Relaxed structures: Im-3m Na(110) on Pnma Cr3C2(001)

6 cells of Na(110) on 5 of Cr3C2(001), with [1-10] along [1-10]; the film is strained by +3.5% and −1.4% in the plane and +0.0% along its normal. The learned potential PET-MAD placed the film on the substrate, for up to three pairs of terminations. DFT then relaxed up to 6 Å on each side of the interface, with the rest of the substrate held and the rest of the film rigid, and the same atoms of each slab alone.

The interface (C40Cr60Na24), relaxed in r2SCAN+rVV10:
124
Lattice="2.7898 5.4321 0 -11.1592 5.4321 0 0 0 34.56" pbc="T T F"
C -6.281 3.154 6.684
C -3.492 3.154 6.684
C -0.702 3.154 6.684
C -9.071 8.586 6.684
C -6.281 8.586 6.684
Cr -2.096 1.8 6.845
Cr 0.694 1.8 6.845
Cr -7.676 7.232 6.845
Cr -4.886 7.232 6.845
Cr -2.096 7.232 6.845
Cr -7.675 4.395 7.226
Cr -4.885 4.395 7.226
Cr -2.095 4.395 7.226
Cr 0.695 4.395 7.226
Cr -7.675 9.827 7.226
C -0.7 0.463 7.414
C -9.069 5.895 7.414
C -6.279 5.895 7.414
C -3.49 5.895 7.414
C -0.7 5.895 7.414
Cr -3.488 2.804 8.772
Cr -0.698 2.804 8.772
Cr -9.067 8.236 8.772
Cr -6.277 8.236 8.772
Cr -3.488 8.236 8.772
Cr -10.465 6.195 8.989
Cr -7.675 6.195 8.989
Cr -4.885 6.195 8.989
Cr -2.095 6.195 8.989
Cr 0.694 6.195 8.989
C -7.673 4.19 9.218
C -4.883 4.19 9.218
C -2.093 4.19 9.218
C 0.697 4.19 9.218
C -7.673 9.622 9.218
C -0.699 1.323 10.351
C -9.069 6.755 10.351
C -6.279 6.755 10.351
C -3.489 6.755 10.351
C -0.699 6.755 10.351
Cr -9.069 4.733 10.572
Cr -6.279 4.733 10.572
Cr -3.49 4.733 10.572
Cr -0.7 4.733 10.572
Cr 2.09 4.733 10.572
Cr -4.884 2.659 10.95
Cr -2.094 2.659 10.95
Cr 0.695 2.659 10.95
Cr -7.674 8.091 10.95
Cr -4.884 8.091 10.95
C -7.673 4.905 12.095
C -4.884 4.906 12.094
C -2.095 4.904 12.092
C 0.696 4.903 12.092
C -7.673 10.336 12.094
Cr -0.698 1.014 12.375
Cr -9.068 6.448 12.374
Cr -6.279 6.449 12.375
Cr -3.491 6.448 12.376
Cr -0.699 6.447 12.375
Cr -6.279 3.745 12.906
Cr -3.491 3.745 12.905
Cr -0.7 3.74 12.902
Cr -9.067 9.172 12.903
Cr -6.278 9.175 12.905
C -2.094 2.189 13.177
C 0.697 2.189 13.18
C -7.673 7.62 13.182
C -4.884 7.625 13.179
C -2.094 7.623 13.177
Cr -10.462 5.383 14.345
Cr -2.094 5.38 14.339
Cr 0.696 5.378 14.34
Cr -7.67 5.384 14.359
Cr -4.883 5.383 14.351
Cr -3.488 2.049 14.704
Cr -0.7 2.045 14.706
Cr -9.062 7.473 14.706
Cr -6.283 7.477 14.705
Cr -3.484 7.484 14.704
C -6.279 4.029 14.966
C -3.494 4.019 14.961
C -0.698 4.013 14.951
C -9.066 9.454 14.952
C -6.281 9.46 14.955
C -2.103 1.4 15.987
C 0.693 1.373 15.97
C -7.67 6.835 16.013
C -4.876 6.82 15.971
C -2.081 6.845 15.994
Cr 0.706 3.448 16.218
Cr -4.89 3.472 16.245
Cr -2.092 3.468 16.236
Cr -7.674 8.904 16.225
Cr -4.894 8.886 16.212
Cr -9.07 5.531 16.436
Cr -6.258 5.54 16.442
Cr -3.456 5.541 16.399
Cr -0.697 5.513 16.389
Cr 2.065 5.534 16.412
Na -3.541 1.899 18.737
Na -7.684 7.179 18.79
Na -0.298 3.705 19.038
Na -7.223 3.633 19.074
Na -7.998 10.607 19.142
Na -4.106 5.237 19.193
Na -1.666 0.87 21.993
Na -9.517 8.066 22.034
Na -5.328 2.627 22.057
Na -2.098 4.461 22.128
Na -5.868 6.307 22.083
Na -9.042 4.455 22.159
Na -3.491 1.744 25.154
Na -7.211 3.555 25.154
Na -0.237 3.555 25.154
Na -10.931 5.366 25.154
Na -3.956 5.366 25.154
Na -7.676 7.176 25.154
Na -1.631 0.843 28.109
Na -5.351 2.654 28.109
Na -9.071 4.465 28.109
Na -2.096 4.465 28.109
Na -5.816 6.275 28.109
Na -9.536 8.086 28.109

The strained slab of Im-3m Na(110) alone (Na24), relaxed in r2SCAN+rVV10:
24
Lattice="2.7898 5.4321 0 -11.1592 5.4321 0 0 0 22.4" pbc="T T F"
Na -3.483 1.726 6.793
Na -7.203 3.536 6.797
Na -0.228 3.538 6.788
Na -10.923 5.348 6.796
Na -3.945 5.348 6.787
Na -7.666 7.16 6.785
Na -1.618 0.844 9.708
Na -5.335 2.652 9.704
Na -9.059 4.464 9.712
Na -2.079 4.464 9.703
Na -5.802 6.271 9.701
Na -9.52 8.086 9.7
Na -3.475 1.739 12.66
Na -7.195 3.55 12.66
Na -0.221 3.55 12.66
Na -10.915 5.361 12.66
Na -3.94 5.361 12.66
Na -7.66 7.171 12.66
Na -1.615 0.838 15.615
Na -5.335 2.649 15.615
Na -9.055 4.459 15.615
Na -2.08 4.459 15.615
Na -5.8 6.27 15.615
Na -9.52 8.081 15.615

The interface (C40Cr60Na24), relaxed in r2SCAN+rVV10:
124
Lattice="2.7898 5.4321 0 -11.1592 5.4321 0 0 0 34.56" pbc="T T F"
Cr -10.46 5.384 6.815
Cr -7.67 5.384 6.815
Cr -4.88 5.384 6.815
Cr -2.09 5.384 6.815
Cr 0.699 5.384 6.815
Cr -3.491 1.985 6.99
Cr -0.701 1.985 6.99
Cr -9.071 7.417 6.99
Cr -6.281 7.417 6.99
Cr -3.491 7.417 6.99
C -6.275 4.061 7.241
C -3.486 4.061 7.241
C -0.696 4.061 7.241
C -9.065 9.493 7.241
C -6.275 9.493 7.241
C -2.095 1.438 8.27
C 0.695 1.438 8.27
C -7.674 6.87 8.27
C -4.884 6.87 8.27
C -2.095 6.87 8.27
Cr -4.882 3.42 8.483
Cr -2.092 3.42 8.483
Cr 0.698 3.42 8.483
Cr -7.671 8.852 8.483
Cr -4.882 8.852 8.483
Cr -9.067 5.496 8.87
Cr -6.277 5.496 8.87
Cr -3.487 5.496 8.87
Cr -0.697 5.496 8.87
Cr 2.093 5.496 8.87
C -6.276 3.276 10.05
C -3.486 3.276 10.05
C -0.697 3.276 10.05
C -9.066 8.708 10.05
C -6.276 8.708 10.05
Cr -2.092 1.73 10.317
Cr 0.698 1.73 10.317
Cr -7.672 7.162 10.317
Cr -4.882 7.162 10.317
Cr -2.092 7.162 10.317
Cr -7.672 4.431 10.855
Cr -4.882 4.431 10.855
Cr -2.093 4.431 10.855
Cr 0.697 4.431 10.855
Cr -7.672 9.864 10.855
C -0.697 0.556 11.12
C -9.066 5.989 11.12
C -6.277 5.989 11.12
C -3.487 5.989 11.12
C -0.697 5.989 11.12
Cr -3.486 2.806 12.296
Cr -0.7 2.809 12.295
Cr -9.068 8.239 12.288
Cr -6.274 8.235 12.287
Cr -3.483 8.235 12.293
Cr -10.467 6.184 12.636
Cr -7.669 6.18 12.637
Cr -4.88 6.177 12.646
Cr -2.09 6.18 12.646
Cr 0.697 6.184 12.644
C -7.667 4.154 12.873
C -4.881 4.156 12.88
C -2.093 4.159 12.882
C 0.696 4.162 12.876
C -7.674 9.59 12.87
C -0.699 1.316 13.983
C -9.067 6.743 13.968
C -6.277 6.738 13.983
C -3.49 6.737 13.988
C -0.694 6.745 13.99
Cr -9.067 4.717 14.211
Cr -6.279 4.716 14.239
Cr -3.488 4.715 14.246
Cr -0.694 4.723 14.244
Cr 2.093 4.726 14.232
Cr -4.885 2.66 14.44
Cr 0.7 2.668 14.432
Cr -7.672 8.097 14.43
Cr -4.884 8.092 14.44
Cr -2.093 2.669 14.45
C -7.674 5.053 15.747
C -7.67 10.495 15.745
C -2.092 5.05 15.757
C -4.895 5.054 15.791
C 0.71 5.064 15.781
Cr -0.682 1.113 16.001
Cr -9.059 6.53 15.964
Cr -6.292 6.536 16.001
Cr -3.503 6.522 16.012
Cr -0.688 6.534 16.021
Cr -6.288 9.153 16.345
Cr -6.306 3.699 16.393
Cr -3.488 3.714 16.414
Cr -0.679 3.723 16.398
Cr -9.046 9.145 16.379
C 0.714 2.372 16.53
C -2.1 7.8 16.509
C -2.082 2.371 16.583
C -7.675 7.796 16.562
C -4.899 7.791 16.581
Na -5.19 5.269 18.677
Na 1.022 5.346 18.659
Na -2.228 7.007 18.849
Na -9.339 7.064 18.801
Na -1.884 3.274 19.096
Na -5.75 8.586 19.055
Na -7.381 5.969 21.814
Na -7.948 9.643 21.751
Na -3.746 4.194 21.922
Na -0.453 5.982 21.929
Na 0.033 2.354 21.967
Na -4.109 7.761 22.007
Na -1.843 3.251 24.972
Na -5.563 5.062 24.972
Na 1.411 5.062 24.972
Na -9.283 6.873 24.972
Na -2.308 6.873 24.972
Na -6.028 8.683 24.972
Na 0.017 2.35 27.927
Na -3.703 4.161 27.927
Na -7.423 5.971 27.927
Na -0.448 5.971 27.927
Na -4.168 7.782 27.927
Na -7.888 9.593 27.927
